Relaxed structures from a DFT study of interstitial C at the Σ9 (221)[1-10] symmetric tilt grain boundary in fluorite CoSi2

They can include metastable forms and reference structures, such as a clean host or a free molecule. Learned potentials proposed many of the starting structures, and made any amorphous part.

A periodic cell (1 C, 84 Co and 168 Si atoms), relaxed in r2SCAN with the first 42 atoms held:
253
Lattice="11.276 0 0 0 11.276 0 0 0 24.9794" pbc="T T T"
Si 0.94 6.16 0.242
Si 4.698 6.16 0.242
Si 8.457 6.16 0.242
Co 2.819 4.987 0.597
Co 6.578 4.987 0.597
Co 10.336 4.987 0.597
Si 0.94 3.656 0.816
Si 4.698 3.656 0.816
Si 8.457 3.656 0.816
Si 2.819 9.243 1.074
Si 6.578 9.243 1.074
Si 10.336 9.243 1.074
Co 0.94 8.095 1.354
Co 4.698 8.095 1.354
Co 8.457 8.095 1.354
Si 2.819 6.859 1.876
Si 6.578 6.859 1.876
Si 10.336 6.859 1.876
Si 0.94 1.265 1.994
Si 4.698 1.265 1.994
Si 8.457 1.265 1.994
Si 0.94 6.903 22.986
Si 4.698 6.903 22.986
Si 8.457 6.903 22.986
Si 2.819 1.221 23.104
Si 6.578 1.221 23.104
Si 10.336 1.221 23.104
Co 0.94 2.457 23.626
Co 4.698 2.457 23.626
Co 8.457 2.457 23.626
Si 2.819 3.605 23.905
Si 6.578 3.605 23.905
Si 10.336 3.605 23.905
Si 0.94 9.294 24.164
Si 4.698 9.294 24.164
Si 8.457 9.294 24.164
Co 2.819 10.625 24.382
Co 6.578 10.625 24.382
Co 10.336 10.625 24.382
Si 0.94 0.522 24.738
Si 4.698 0.522 24.738
Si 8.457 0.522 24.738
Co 2.823 0.006 2.098
Co 6.581 0.006 2.098
Co 10.338 0.005 2.099
Si 2.828 4.386 2.747
Si 6.584 4.387 2.749
Si 10.342 4.387 2.748
Si 0.945 9.989 2.709
Si 4.705 9.989 2.708
Si 8.462 9.988 2.71
Co 0.946 3.137 3.102
Co 4.706 3.138 3.11
Co 8.464 3.137 3.107
Si 2.827 1.875 3.572
Si 6.585 1.875 3.573
Si 10.343 1.875 3.572
Si 0.95 7.507 3.612
Si 4.711 7.509 3.613
Si 8.466 7.509 3.614
Co 2.834 6.274 4.067
Co 6.588 6.274 4.071
Co 10.346 6.275 4.069
Si 2.835 10.672 4.405
Si 6.594 10.675 4.407
Si 10.351 10.673 4.407
Si 0.954 5.011 4.475
Si 4.713 5.008 4.497
Si 8.468 5.01 4.488
Co 0.957 9.426 4.874
Co 4.72 9.429 4.873
Co 8.473 9.428 4.877
Si 0.962 2.527 5.344
Si 4.719 2.532 5.355
Si 8.476 2.529 5.351
Si 2.842 8.173 5.361
Si 6.598 8.166 5.376
Si 10.354 8.172 5.368
Co 2.841 1.264 5.763
Co 6.6 1.266 5.766
Co 10.358 1.265 5.765
Si 0.962 0.013 6.226
Si 4.722 0.013 6.223
Si 8.48 0.013 6.226
Si 6.603 5.648 6.265
Si 10.358 5.646 6.262
Si 2.854 5.651 6.259
Co 0.968 4.388 6.687
Co 4.728 4.389 6.724
Co 8.483 4.388 6.71
Si 2.85 3.124 7.121
Si 6.605 3.121 7.126
Si 10.364 3.126 7.119
Si 0.978 8.794 7.088
Si 4.745 8.796 7.087
Si 8.487 8.791 7.094
Co 2.878 7.548 7.564
Co 6.614 7.531 7.591
Co 10.369 7.534 7.58
Si 2.85 0.65 7.992
Si 6.611 0.647 7.994
Si 10.368 0.657 7.995
Si 0.991 6.303 7.972
Si 8.491 6.275 8.037
Si 4.744 6.276 8.053
Co 0.969 10.663 8.427
Co 4.733 10.662 8.424
Co 8.495 10.665 8.427
Si 0.994 3.766 8.843
Si 4.75 3.784 8.913
Si 8.466 3.763 8.88
Si 2.853 9.434 8.878
Si 6.616 9.43 8.883
Si 10.368 9.432 8.884
Co 2.85 2.521 9.385
Co 6.61 2.511 9.387
Co 10.383 2.543 9.391
Si 0.977 1.272 9.75
Si 4.73 1.269 9.745
Si 8.502 1.273 9.747
Si 2.914 6.978 9.729
Si 10.366 6.976 9.739
Si 6.624 6.959 9.762
Co 1.069 5.713 10.227
Co 8.509 5.668 10.299
Si 10.342 4.425 10.423
Co 4.771 5.68 10.362
Si 2.919 4.409 10.46
Si 6.644 4.407 10.49
Si 0.971 10.078 10.623
Si 4.736 10.064 10.622
Si 8.499 10.055 10.625
Co 6.617 8.832 11.149
Co 2.857 8.825 11.155
Co 10.37 8.804 11.171
Si 0.985 7.723 11.408
Si 4.744 7.682 11.438
Si 8.483 7.651 11.429
Si 2.839 1.997 11.684
Si 6.606 2.001 11.691
Si 10.36 1.991 11.704
C 0.25 5.089 11.67
Co 0.973 0.667 11.901
Co 4.734 0.665 11.892
Co 8.491 0.659 11.896
Si 2.86 10.77 12.255
Si 6.616 10.765 12.262
Si 10.376 10.765 12.255
Si 2.921 5.024 12.742
Si 6.539 5.067 12.745
Si 10.163 5.003 12.89
Co 0.937 6.153 12.968
Co 4.697 6.281 13.106
Co 8.415 6.255 13.113
Si 2.794 7.551 13.302
Si 6.566 7.607 13.306
Si 10.32 7.585 13.298
Si 0.903 2.013 13.601
Si 4.669 2.006 13.592
Si 8.428 1.997 13.602
Co 6.546 3.143 13.883
Co 2.792 3.151 13.896
Co 10.287 3.135 13.974
Si 0.921 4.357 14.43
Si 4.69 4.391 14.398
Si 8.369 4.37 14.443
Si 2.792 9.968 14.469
Si 6.551 9.973 14.483
Si 10.316 9.975 14.474
Co 0.918 11.237 14.6
Co 4.671 11.233 14.587
Co 8.428 11.226 14.597
Si 10.31 1.229 15.248
Si 2.796 1.251 15.225
Si 6.552 1.251 15.224
Si 0.927 6.839 15.197
Si 4.687 6.864 15.258
Si 8.431 6.862 15.264
Co 2.789 8.095 15.581
Co 6.559 8.113 15.613
Co 10.333 8.093 15.575
Si 6.551 3.749 16.146
Si 2.806 3.755 16.141
Si 0.921 9.371 16.065
Si 4.668 9.373 16.064
Si 8.445 9.368 16.068
Si 10.309 3.754 16.18
Co 0.921 4.995 16.583
Co 4.678 4.991 16.586
Co 8.432 4.994 16.604
Si 0.926 0.585 16.913
Si 4.679 0.583 16.905
Si 8.438 0.582 16.913
Si 2.8 6.254 17.004
Si 6.553 6.256 17.016
Si 10.318 6.253 17.001
Co 2.805 1.835 17.389
Co 6.557 1.829 17.39
Co 10.32 1.825 17.41
Si 2.802 8.724 17.836
Si 10.326 8.724 17.835
Si 0.925 3.098 17.895
Si 4.681 3.097 17.895
Si 8.437 3.09 17.9
Si 6.563 8.73 17.852
Co 0.925 9.99 18.253
Co 4.678 9.991 18.252
Co 8.447 9.988 18.255
Si 2.802 11.245 18.722
Si 6.562 11.239 18.722
Si 10.323 11.234 18.73
Si 0.931 5.631 18.773
Si 4.687 5.631 18.773
Si 8.443 5.635 18.788
Co 2.809 6.884 19.224
Co 6.563 6.886 19.232
Co 10.326 6.883 19.222
Si 2.81 2.501 19.601
Si 6.566 2.498 19.602
Si 10.326 2.504 19.612
Si 0.929 8.148 19.631
Si 8.446 8.148 19.632
Si 4.684 8.151 19.633
Co 0.932 3.763 20.104
Co 4.691 3.762 20.103
Co 8.445 3.761 20.106
Si 0.932 10.628 20.476
Si 4.69 10.629 20.476
Si 8.449 10.628 20.477
Si 2.811 5.014 20.576
Si 6.567 5.014 20.579
Si 10.328 5.013 20.575
Co 2.81 0.616 20.911
Co 6.57 0.614 20.911
Co 10.329 0.615 20.913
Si 0.932 1.849 21.369
Si 4.69 1.847 21.369
Si 8.449 1.847 21.37
Si 2.816 7.505 21.407
Si 6.573 7.506 21.412
Si 10.333 7.505 21.407
Co 0.935 8.77 21.872
Co 4.693 8.771 21.873
Co 8.453 8.769 21.873
Si 2.813 10.014 22.237
Si 6.571 10.012 22.238
Si 10.331 10.012 22.238
Si 0.937 4.343 22.267
Si 4.695 4.342 22.268
Si 8.453 4.343 22.269
Co 2.817 5.64 22.878
Co 6.577 5.641 22.882
Co 10.335 5.639 22.876

A periodic cell (84 Co and 168 Si atoms), relaxed in r2SCAN with the first 42 atoms held:
252
Lattice="11.276 0 0 0 11.276 0 0 0 24.9794" pbc="T T T"
Si 0.94 6.16 0.242
Si 4.698 6.16 0.242
Si 8.457 6.16 0.242
Co 2.819 4.987 0.597
Co 6.578 4.987 0.597
Co 10.336 4.987 0.597
Si 0.94 3.656 0.816
Si 4.698 3.656 0.816
Si 8.457 3.656 0.816
Si 2.819 9.243 1.074
Si 6.578 9.243 1.074
Si 10.336 9.243 1.074
Co 0.94 8.095 1.354
Co 4.698 8.095 1.354
Co 8.457 8.095 1.354
Si 2.819 6.859 1.876
Si 6.578 6.859 1.876
Si 10.336 6.859 1.876
Si 0.94 1.265 1.994
Si 4.698 1.265 1.994
Si 8.457 1.265 1.994
Si 0.94 6.903 22.986
Si 4.698 6.903 22.986
Si 8.457 6.903 22.986
Si 2.819 1.221 23.104
Si 6.578 1.221 23.104
Si 10.336 1.221 23.104
Co 0.94 2.457 23.626
Co 4.698 2.457 23.626
Co 8.457 2.457 23.626
Si 2.819 3.605 23.905
Si 6.578 3.605 23.905
Si 10.336 3.605 23.905
Si 0.94 9.294 24.164
Si 4.698 9.294 24.164
Si 8.457 9.294 24.164
Co 2.819 10.625 24.382
Co 6.578 10.625 24.382
Co 10.336 10.625 24.382
Si 0.94 0.522 24.738
Si 4.698 0.522 24.738
Si 8.457 0.522 24.738
Co 2.82 0.002 2.105
Co 6.578 0.002 2.105
Co 10.337 0.002 2.105
Si 2.819 4.383 2.749
Si 6.578 4.383 2.749
Si 10.337 4.383 2.749
Si 0.94 9.982 2.716
Si 4.699 9.982 2.716
Si 8.458 9.982 2.717
Co 0.94 3.135 3.111
Co 4.699 3.135 3.111
Co 8.458 3.135 3.111
Si 2.82 1.87 3.574
Si 6.579 1.87 3.574
Si 10.338 1.87 3.574
Si 0.941 7.498 3.615
Si 4.699 7.498 3.615
Si 8.458 7.498 3.615
Co 2.82 6.266 4.073
Co 6.579 6.266 4.073
Co 10.337 6.266 4.073
Si 2.822 10.661 4.412
Si 6.581 10.661 4.412
Si 10.339 10.661 4.412
Si 0.941 5.003 4.5
Si 4.7 5.003 4.5
Si 8.458 5.003 4.5
Co 0.943 9.411 4.884
Co 4.702 9.411 4.884
Co 8.46 9.411 4.884
Si 0.945 2.524 5.358
Si 4.703 2.524 5.358
Si 8.462 2.524 5.358
Si 2.823 8.151 5.388
Si 6.581 8.151 5.388
Si 10.34 8.151 5.388
Co 2.824 1.257 5.763
Co 6.583 1.257 5.763
Co 10.342 1.257 5.763
Si 0.945 0.003 6.22
Si 4.704 0.003 6.22
Si 8.463 0.003 6.22
Si 2.825 5.633 6.268
Si 6.583 5.633 6.268
Si 10.342 5.633 6.268
Co 0.946 4.379 6.726
Co 4.704 4.379 6.726
Co 8.463 4.379 6.726
Si 2.825 3.112 7.131
Si 6.584 3.112 7.131
Si 10.343 3.112 7.131
Si 0.947 8.761 7.1
Si 4.706 8.761 7.1
Si 8.465 8.761 7.1
Co 2.827 7.501 7.603
Co 6.585 7.501 7.604
Co 10.344 7.501 7.604
Si 2.829 0.634 7.988
Si 6.588 0.634 7.989
Si 10.347 0.634 7.989
Si 0.948 6.252 8.076
Si 4.707 6.252 8.076
Si 8.465 6.252 8.076
Co 0.951 10.646 8.415
Co 4.709 10.646 8.415
Co 8.468 10.646 8.415
Si 0.949 3.766 8.915
Si 4.708 3.766 8.915
Si 8.467 3.765 8.915
Si 2.83 9.414 8.872
Si 6.589 9.414 8.872
Si 10.348 9.414 8.872
Co 2.83 2.501 9.379
Co 6.588 2.501 9.379
Co 10.347 2.501 9.379
Si 0.951 1.253 9.74
Si 4.71 1.253 9.74
Si 8.468 1.253 9.74
Si 2.83 6.93 9.77
Si 6.588 6.93 9.771
Si 10.347 6.93 9.771
Co 0.95 5.635 10.383
Co 4.708 5.635 10.383
Co 8.467 5.635 10.383
Si 2.829 4.372 10.494
Si 6.588 4.373 10.494
Si 10.346 4.373 10.494
Si 0.953 10.052 10.613
Si 4.711 10.052 10.613
Si 8.47 10.051 10.613
Co 2.833 8.817 11.132
Co 6.591 8.817 11.132
Co 10.35 8.817 11.132
Si 0.954 7.669 11.413
Si 4.712 7.669 11.413
Si 8.471 7.669 11.413
Si 2.832 1.979 11.674
Si 6.59 1.978 11.674
Si 10.349 1.979 11.674
Co 0.952 0.648 11.891
Co 4.711 0.648 11.891
Co 8.469 0.648 11.891
Si 2.832 10.75 12.247
Si 6.59 10.75 12.247
Si 10.349 10.75 12.247
Si 2.841 5.114 12.729
Si 6.599 5.114 12.729
Si 10.358 5.114 12.729
Co 0.96 6.288 13.086
Co 4.718 6.288 13.086
Co 8.477 6.288 13.086
Si 2.837 7.619 13.303
Si 6.596 7.618 13.303
Si 10.355 7.618 13.303
Si 0.958 2.031 13.563
Si 4.717 2.031 13.563
Si 8.475 2.031 13.563
Co 2.837 3.179 13.842
Co 6.596 3.179 13.843
Co 10.354 3.179 13.843
Si 0.957 4.414 14.363
Si 4.715 4.414 14.363
Si 8.474 4.414 14.363
Si 2.835 10.01 14.483
Si 6.594 10.01 14.483
Si 10.352 10.01 14.483
Co 0.955 11.272 14.594
Co 4.714 11.272 14.594
Co 8.473 11.272 14.594
Si 2.834 1.292 15.206
Si 6.593 1.292 15.206
Si 10.351 1.292 15.206
Si 0.956 6.891 15.236
Si 4.715 6.891 15.236
Si 8.473 6.891 15.236
Co 2.834 8.139 15.599
Co 6.593 8.139 15.598
Co 10.352 8.139 15.598
Si 2.834 3.777 16.104
Si 6.593 3.777 16.104
Si 10.351 3.777 16.104
Si 0.954 9.404 16.064
Si 4.713 9.404 16.064
Si 8.471 9.404 16.064
Co 0.954 5.008 16.561
Co 4.712 5.008 16.561
Co 8.471 5.008 16.561
Si 0.952 0.613 16.901
Si 4.711 0.613 16.901
Si 8.47 0.613 16.901
Si 2.832 6.272 16.991
Si 6.591 6.272 16.991
Si 10.349 6.272 16.991
Co 2.83 1.863 17.373
Co 6.589 1.863 17.374
Co 10.348 1.863 17.374
Si 2.829 8.749 17.845
Si 6.588 8.749 17.845
Si 10.347 8.749 17.845
Si 0.95 3.123 17.878
Si 4.709 3.123 17.878
Si 8.467 3.123 17.878
Co 0.949 10.016 18.253
Co 4.707 10.016 18.253
Co 8.466 10.016 18.253
Si 2.827 11.271 18.712
Si 6.586 11.271 18.712
Si 10.345 11.271 18.712
Si 0.949 5.641 18.756
Si 4.707 5.641 18.756
Si 8.466 5.641 18.756
Co 2.827 6.896 19.215
Co 6.586 6.896 19.215
Co 10.344 6.896 19.215
Si 2.825 2.513 19.59
Si 6.584 2.513 19.59
Si 10.343 2.513 19.59
Si 0.946 8.163 19.623
Si 4.705 8.163 19.623
Si 8.464 8.163 19.623
Co 0.945 3.773 20.095
Co 4.704 3.773 20.095
Co 8.463 3.773 20.095
Si 0.944 10.64 20.476
Si 4.702 10.64 20.476
Si 8.461 10.64 20.476
Si 2.823 5.024 20.567
Si 6.582 5.024 20.567
Si 10.341 5.024 20.567
Co 2.822 0.628 20.907
Co 6.581 0.628 20.907
Co 10.339 0.628 20.907
Si 0.942 1.86 21.364
Si 4.7 1.86 21.364
Si 8.459 1.86 21.364
Si 2.822 7.508 21.404
Si 6.581 7.508 21.404
Si 10.339 7.508 21.404
Co 0.942 8.773 21.869
Co 4.7 8.773 21.869
Co 8.459 8.773 21.869
Si 2.82 10.021 22.232
Si 6.579 10.021 22.232
Si 10.337 10.021 22.232
Si 0.942 4.344 22.262
Si 4.7 4.344 22.262
Si 8.459 4.345 22.262
Co 2.82 5.64 22.875
Co 6.579 5.64 22.875
Co 10.337 5.64 22.875

A slab (1 C, 84 Co and 168 Si atoms), relaxed in r2SCAN with the first 42 atoms held:
253
Lattice="11.276 0 0 0 11.276 0 0 0 37.57" pbc="T T F"
Si 0.838 6.887 16.794
Si 4.597 6.887 16.794
Si 8.356 6.887 16.794
Si 2.748 1.218 16.913
Si 6.507 1.218 16.913
Si 10.266 1.218 16.913
Co 0.875 2.453 17.428
Co 4.633 2.453 17.428
Co 8.392 2.453 17.428
Si 2.754 3.601 17.701
Si 6.513 3.601 17.701
Si 10.271 3.601 17.701
Si 0.875 9.292 17.97
Si 4.634 9.292 17.97
Si 8.392 9.292 17.97
Co 2.731 10.625 18.199
Co 6.49 10.625 18.199
Co 10.249 10.625 18.199
Si 0.838 0.519 18.541
Si 4.596 0.519 18.541
Si 8.355 0.519 18.541
Si 1.045 6.157 19.025
Si 4.804 6.157 19.025
Si 8.562 6.157 19.025
Co 2.91 4.987 19.367
Co 6.669 4.987 19.367
Co 10.427 4.987 19.367
Si 1.008 3.654 19.596
Si 4.766 3.654 19.596
Si 8.525 3.654 19.596
Si 2.888 9.239 19.865
Si 6.646 9.239 19.865
Si 10.405 9.239 19.865
Co 1.008 8.091 20.138
Co 4.767 8.091 20.138
Co 8.525 8.091 20.138
Si 2.893 6.856 20.653
Si 6.652 6.856 20.653
Si 10.41 6.856 20.653
Si 1.044 1.249 20.772
Si 4.803 1.249 20.772
Si 8.562 1.249 20.772
C 2.745 6.521 6.113
Si 2.75 4.724 6.258
Si 6.472 5.096 6.519
Si 10.296 5.095 6.519
Co 0.983 6.325 6.786
Co 4.509 6.325 6.785
Co 8.384 6.334 6.841
Si 6.458 7.477 7.299
Si 10.312 7.473 7.3
Si 0.832 1.887 7.375
Si 4.662 1.888 7.373
Si 8.385 1.914 7.355
Si 2.75 7.841 7.356
Co 2.746 3.064 7.62
Co 6.503 3.16 7.667
Co 10.265 3.159 7.669
Si 0.883 4.401 8.089
Si 4.608 4.401 8.089
Si 8.383 4.425 8.101
Si 6.506 10.023 8.145
Si 10.261 10.024 8.146
Si 2.746 10.076 8.091
Co 0.854 11.244 8.538
Co 4.636 11.245 8.538
Co 8.383 11.242 8.518
Si 2.745 1.237 8.985
Si 6.513 1.252 8.988
Si 10.254 1.252 8.989
Si 0.88 6.901 9.013
Si 4.615 6.902 9.012
Si 8.384 6.901 9.023
Co 2.746 8.132 9.545
Co 6.501 8.131 9.482
Co 10.268 8.131 9.48
Si 2.746 3.736 9.841
Si 6.502 3.768 9.872
Si 10.265 3.768 9.873
Si 0.872 9.397 9.896
Si 4.618 9.398 9.895
Si 8.383 9.388 9.884
Co 0.884 5.008 10.299
Co 4.605 5.009 10.3
Co 8.383 5.015 10.329
Si 0.859 0.617 10.744
Si 4.626 0.617 10.744
Si 8.38 0.613 10.736
Si 2.743 6.249 10.824
Si 6.491 6.247 10.793
Si 10.273 6.246 10.792
Co 2.741 1.872 11.185
Co 6.503 1.884 11.194
Co 10.256 1.883 11.195
Si 0.865 3.131 11.649
Si 4.617 3.131 11.649
Si 8.379 3.132 11.658
Si 2.74 8.773 11.72
Si 6.497 8.761 11.689
Si 10.259 8.76 11.687
Co 0.854 10.025 12.105
Co 4.626 10.026 12.105
Co 8.378 10.019 12.097
Si 2.74 0.001 12.522
Si 6.503 0.002 12.515
Si 10.253 0.002 12.515
Si 0.867 5.629 12.535
Si 4.612 5.629 12.535
Si 8.377 5.635 12.549
Co 2.739 6.883 13.038
Co 6.491 6.876 13.018
Co 10.262 6.876 13.017
Si 2.737 2.51 13.398
Si 6.496 2.515 13.407
Si 10.255 2.515 13.407
Si 8.375 8.146 13.432
Si 0.857 8.152 13.442
Si 4.616 8.152 13.442
Co 0.858 3.767 13.882
Co 4.614 3.767 13.882
Co 8.374 3.77 13.886
Si 0.859 10.637 14.311
Si 4.617 10.637 14.312
Si 8.376 10.634 14.31
Si 2.734 5.014 14.367
Si 6.491 5.013 14.364
Si 10.253 5.013 14.363
Co 2.738 0.628 14.72
Co 6.497 0.625 14.717
Co 10.254 0.625 14.717
Si 0.858 1.859 15.168
Si 4.616 1.859 15.168
Si 8.375 1.859 15.167
Si 2.726 7.501 15.22
Si 6.484 7.5 15.208
Si 10.244 7.5 15.208
Co 0.85 8.763 15.687
Co 4.611 8.763 15.687
Co 8.368 8.759 15.681
Si 2.733 10.016 16.048
Si 6.492 10.015 16.047
Si 10.248 10.015 16.048
Si 0.855 4.338 16.057
Si 4.611 4.338 16.057
Si 8.371 4.339 16.059
Co 2.721 5.629 16.674
Co 6.481 5.628 16.666
Co 10.239 5.628 16.666
Co 2.921 11.266 20.902
Co 6.681 11.267 20.899
Co 10.438 11.266 20.901
Si 2.91 4.377 21.517
Si 6.668 4.377 21.517
Si 10.427 4.377 21.517
Si 1.031 9.977 21.507
Si 4.79 9.977 21.507
Si 8.549 9.977 21.507
Co 1.033 3.124 21.881
Co 4.792 3.124 21.881
Co 8.55 3.124 21.88
Si 2.918 1.865 22.353
Si 6.676 1.865 22.352
Si 10.435 1.865 22.353
Si 1.027 7.499 22.4
Si 4.786 7.498 22.399
Si 8.544 7.498 22.399
Co 2.907 6.265 22.849
Co 6.666 6.264 22.849
Co 10.425 6.264 22.849
Si 2.914 10.653 23.202
Si 6.673 10.654 23.202
Si 10.431 10.654 23.202
Si 1.03 4.999 23.251
Si 4.788 4.999 23.25
Si 8.547 4.999 23.25
Co 1.035 9.408 23.681
Co 4.795 9.408 23.681
Co 8.553 9.408 23.681
Si 1.038 2.516 24.127
Si 4.796 2.516 24.127
Si 8.555 2.516 24.127
Si 2.915 8.156 24.157
Si 6.673 8.156 24.157
Si 10.432 8.156 24.157
Co 2.917 1.247 24.541
Co 6.676 1.247 24.541
Co 10.435 1.247 24.541
Si 1.038 0.002 25.014
Si 4.797 0.002 25.013
Si 8.556 0.002 25.013
Si 2.917 5.638 25.049
Si 6.676 5.638 25.049
Si 10.435 5.638 25.049
Co 1.039 4.389 25.462
Co 4.798 4.389 25.462
Co 8.556 4.389 25.461
Si 2.919 3.13 25.869
Si 6.678 3.13 25.869
Si 10.436 3.13 25.869
Si 1.04 8.773 25.915
Si 4.798 8.773 25.915
Si 8.557 8.773 25.915
Co 2.92 7.516 26.369
Co 6.679 7.516 26.369
Co 10.437 7.516 26.369
Si 2.922 0.624 26.764
Si 6.68 0.623 26.764
Si 10.439 0.623 26.764
Si 1.041 6.256 26.827
Si 4.8 6.256 26.827
Si 8.559 6.256 26.827
Co 1.044 10.667 27.238
Co 4.803 10.667 27.238
Co 8.561 10.666 27.238
Si 1.044 3.758 27.669
Si 4.803 3.758 27.669
Si 8.562 3.758 27.669
Si 2.924 9.413 27.673
Si 6.682 9.413 27.673
Si 10.441 9.413 27.673
Co 2.925 2.507 28.08
Co 6.684 2.507 28.079
Co 10.442 2.507 28.079
Si 1.046 1.268 28.56
Si 4.805 1.268 28.56
Si 8.564 1.268 28.56
Si 2.923 6.886 28.573
Si 6.682 6.886 28.573
Si 10.441 6.886 28.573
Co 1.044 5.607 29.041
Co 4.803 5.607 29.041
Co 8.561 5.607 29.041
Si 2.924 4.404 29.411
Si 6.683 4.404 29.412
Si 10.441 4.404 29.411
Si 1.045 10.06 29.469
Si 4.804 10.061 29.469
Si 8.562 10.061 29.469
Co 2.924 8.784 29.866
Co 6.683 8.784 29.866
Co 10.441 8.785 29.866
Si 1.046 7.567 30.193
Si 4.804 7.567 30.193
Si 8.563 7.567 30.193
Si 2.925 1.874 30.251
Si 6.684 1.875 30.251
Si 10.443 1.874 30.251
Co 1.046 0.687 30.764
Co 4.804 0.687 30.764
Co 8.563 0.687 30.764
Si 2.925 10.659 31.076
Si 6.684 10.659 31.076
Si 10.443 10.659 31.076
